Relaxed surfaces of N4YHf3CK (R-3m)

Miller indices refer to the conventional cell with roughly a = 3.3 Å, c = 87.4 Å. A slab's termination, or an adsorbate's site, needn't be the most stable one. Unless it was free, the lattice is the bulk crystal's, which may come from another functional.

A (0001) slab (4 C, 12 Hf, 4 K, 16 N and 4 Y atoms), relaxed in r2SCAN with the first 30 atoms held:
40
Lattice="3.3063 0 0 0 5.7267 0 0 0 44.68" pbc="T T F"
N 0 0 12.284
N 1.653 2.863 12.284
Hf 1.653 0.954 13.696
Hf 0 3.818 13.696
N 0 1.909 14.64
N 1.653 4.772 14.64
K 0 0 16.789
K 1.653 2.863 16.789
N 1.653 0.954 18.931
N 0 3.818 18.931
Hf 0 1.909 19.877
Hf 1.653 4.772 19.877
C 0 0 21.41
C 1.653 2.863 21.41
Hf 1.653 0.954 22.578
Hf 0 3.818 22.578
N 0 1.909 23.969
N 1.653 4.772 23.969
Y 0 0 25.4
Y 1.653 2.863 25.4
N 1.653 0.954 26.844
N 0 3.818 26.844
Y 0 1.909 28.289
Y 1.653 4.772 28.289
N 0 0 29.72
N 1.653 2.863 29.72
Hf 1.653 0.954 31.11
Hf 0 3.818 31.11
C 0 1.909 32.279
C 1.653 4.772 32.279
K 0 5.654 8.025
N 1.653 0.928 9.913
N 0 3.846 9.966
Hf 0 1.931 10.814
Hf 1.653 4.759 10.907
Hf 1.653 2.875 33.787
Hf 0 5.71 33.857
N 0 3.792 34.718
N 1.653 0.981 34.767
K 0 1.967 36.668

A (0 1 -1 20) slab (10 C, 30 Hf, 10 K, 40 N and 10 Y atoms), relaxed in r2SCAN:
100
Lattice="3.3063 0 0 0 34.819 0 0 0 26.041" pbc="T T F"
K 1.653 8.91 7.7
N 0 6.508 7.897
K 1.653 19.559 7.881
C 0 3.46 8.096
Hf 1.653 5.291 8.142
N 0 17.171 8.098
Y 1.653 33.503 8.13
N 0 0.338 8.247
Y 1.653 30.026 8.153
N 0 31.74 8.174
Hf 1.653 2.004 8.266
N 0 28.239 8.3
N 0 14.149 8.441
Hf 1.653 15.988 8.361
C 0 25.096 8.525
Hf 1.653 26.601 8.515
N 0 11.246 8.591
Hf 1.653 12.616 8.578
N 0 22.03 8.681
Hf 1.653 23.331 8.651
N 1.653 5.056 10.234
C 1.653 1.935 10.438
N 1.653 15.746 10.438
Hf 0 0.438 10.537
Hf 0 3.761 10.475
K 0 7.386 10.475
N 1.653 30.14 10.536
Y 0 31.878 10.522
N 1.653 33.582 10.536
N 1.653 12.672 10.648
N 1.653 26.672 10.642
Y 0 28.463 10.636
Hf 0 10.893 10.659
Hf 0 14.465 10.672
K 0 18.089 10.669
Hf 0 21.636 10.811
C 1.653 23.478 10.84
Hf 0 25.004 10.801
N 1.653 9.645 10.947
N 1.653 20.369 11.068
N 0 3.463 12.599
N 0 14.125 12.748
C 0 0.343 12.808
Hf 1.653 2.176 12.838
K 1.653 5.798 12.906
Hf 1.653 33.686 12.907
Hf 1.653 9.433 13.047
N 0 11.13 13.02
Hf 1.653 12.828 12.994
N 0 28.54 13.02
Y 1.653 30.265 12.972
N 0 31.986 12.988
K 1.653 16.462 13.135
Hf 1.653 23.394 13.134
N 0 25.093 13.053
Y 1.653 26.815 13.069
Hf 1.653 20.085 13.203
C 0 21.918 13.233
N 0 8.135 13.293
N 0 18.798 13.442
N 1.653 1.892 14.973
N 1.653 12.616 15.094
Hf 0 0.625 15.23
Hf 0 32.076 15.24
C 1.653 33.602 15.201
K 0 4.171 15.372
Hf 0 7.796 15.369
N 1.653 9.589 15.393
Hf 0 11.367 15.382
Y 0 28.617 15.405
N 1.653 30.407 15.399
Hf 0 21.823 15.504
N 1.653 23.498 15.505
Y 0 25.201 15.519
N 1.653 26.939 15.505
N 1.653 6.514 15.603
K 0 14.874 15.566
Hf 0 18.5 15.566
C 1.653 20.326 15.603
N 1.653 17.205 15.807
N 0 0.23 17.359
Hf 1.653 33.749 17.39
Hf 1.653 9.644 17.463
N 0 11.015 17.45
Hf 1.653 30.479 17.526
C 0 31.984 17.516
N 0 8.112 17.6
Hf 1.653 6.273 17.68
N 0 28.841 17.741
Hf 1.653 20.256 17.775
N 0 21.922 17.794
N 0 5.09 17.943
Hf 1.653 16.97 17.899
C 0 18.8 17.945
Y 1.653 23.577 17.911
N 0 25.339 17.867
Y 1.653 27.054 17.888
N 0 15.753 18.144
K 1.653 2.702 18.159
K 1.653 13.351 18.341

A (0001) slab (2 C, 6 Hf, 2 K, 8 N and 2 Y atoms), relaxed in r2SCAN with the first 13 atoms held:
20
Lattice="3.3063 0 0 -1.6531 2.8633 0 0 0 42.5374" pbc="T T F"
N 1.653 0.954 12.818
Y 0 1.909 14.248
N 0 0 15.693
Y 1.653 0.954 17.138
N 0 1.909 18.568
Hf 0 0 19.959
C 1.653 0.954 21.128
Hf 0 1.909 22.661
N 0 0 23.606
K 1.653 0.954 25.749
N 0 1.909 27.898
Hf 0 0 28.841
N 1.653 0.954 30.253
N 0 0 7.932
Hf 1.653 0.954 8.681
C 0 1.909 10.296
Hf 0 0 11.42
Hf 0 1.909 31.641
N 0 0 32.622
K 1.653 0.954 34.675
